Relaxed structures: Fm-3m Cu(110) on F-43m YNiBi(110)

3 cells of Cu(110) on 1 of YNiBi(110), with [1-1-2] along [1-10]; the film is strained by +4.0% and +4.0% in the plane and −2.1% along its normal. The learned potential PET-MAD placed the film on the substrate, for up to three pairs of terminations. DFT then relaxed up to 6 Å on each side of the interface, with the rest of the substrate held and the rest of the film rigid, and the same atoms of each slab alone.

The interface (Bi10Cu30Ni10Y10), relaxed in r2SCAN+rVV10:
60
Lattice="4.5449 0 0 0 6.4275 0 0 0 48" pbc="T T F"
Bi 2.272 0.04 7.26
Y 2.27 3.206 7.431
Ni 4.541 1.529 7.585
Ni 2.272 4.821 9.638
Y 4.544 6.426 9.648
Bi 4.542 3.231 9.668
Bi 2.272 0 11.945
Ni 0 1.607 11.945
Y 2.272 3.214 11.945
Y 0 0 14.218
Bi 0 3.214 14.218
Ni 2.272 4.821 14.218
Bi 2.272 0 16.49
Ni 0 1.607 16.49
Y 2.272 3.214 16.49
Y 0 0 18.762
Bi 0 3.214 18.762
Ni 2.272 4.821 18.762
Bi 2.272 0 21.035
Ni 0 1.607 21.035
Y 2.272 3.214 21.035
Bi 0.001 3.205 23.292
Ni 2.276 4.823 23.301
Y 0.007 6.414 23.321
Ni 0.013 1.581 25.546
Y 2.271 3.219 25.544
Bi 2.291 0.009 25.622
Bi 4.516 3.276 27.699
Ni 2.299 4.859 27.913
Y 0.034 0.045 27.977
Cu 0.993 4.308 29.932
Cu 2.391 6.416 29.891
Cu 3.846 2.111 29.95
Cu 3.209 4.303 31.026
Cu 0.12 0.001 31.053
Cu 1.607 2.123 31.057
Cu 2.399 0.014 32.311
Cu 3.891 2.147 32.318
Cu 0.893 4.282 32.314
Cu 0.13 0.004 33.522
Cu 1.629 2.144 33.524
Cu 3.161 4.293 33.511
Cu 3.914 2.149 34.75
Cu 0.886 4.286 34.749
Cu 2.403 6.426 34.741
Cu 0.13 0.001 35.973
Cu 1.645 2.144 35.973
Cu 3.16 4.286 35.973
Cu 2.403 0.001 37.19
Cu 3.918 2.144 37.19
Cu 0.888 4.286 37.19
Cu 0.132 0.005 38.386
Cu 1.647 2.147 38.386
Cu 3.162 4.29 38.386
Cu 2.403 0.002 39.688
Cu 3.918 2.144 39.688
Cu 0.888 4.287 39.688
Cu 0.129 0.001 40.752
Cu 1.644 2.143 40.752
Cu 3.159 4.286 40.752

The strained slab of Fm-3m Cu(110) alone (Cu30), relaxed in r2SCAN+rVV10:
30
Lattice="4.5449 0 0 0 6.4275 0 0 0 24" pbc="T T F"
Cu 3.921 2.141 6.612
Cu 0.891 4.283 6.612
Cu 2.406 6.426 6.612
Cu 1.649 2.14 7.674
Cu 3.164 4.283 7.674
Cu 0.134 6.426 7.674
Cu 3.921 2.14 8.976
Cu 0.891 4.283 8.976
Cu 2.406 6.425 8.976
Cu 1.648 2.139 10.165
Cu 3.163 4.282 10.165
Cu 0.133 6.424 10.165
Cu 3.92 2.139 11.391
Cu 0.89 4.282 11.391
Cu 2.405 6.424 11.391
Cu 1.647 2.139 12.609
Cu 3.162 4.282 12.609
Cu 0.132 6.424 12.609
Cu 3.92 2.139 13.826
Cu 0.89 4.282 13.826
Cu 2.405 6.424 13.826
Cu 0.135 0 15.022
Cu 1.65 2.143 15.022
Cu 3.165 4.285 15.022
Cu 3.921 2.14 16.324
Cu 0.891 4.282 16.324
Cu 2.406 6.425 16.324
Cu 1.647 2.139 17.388
Cu 3.162 4.281 17.388
Cu 0.132 6.424 17.388
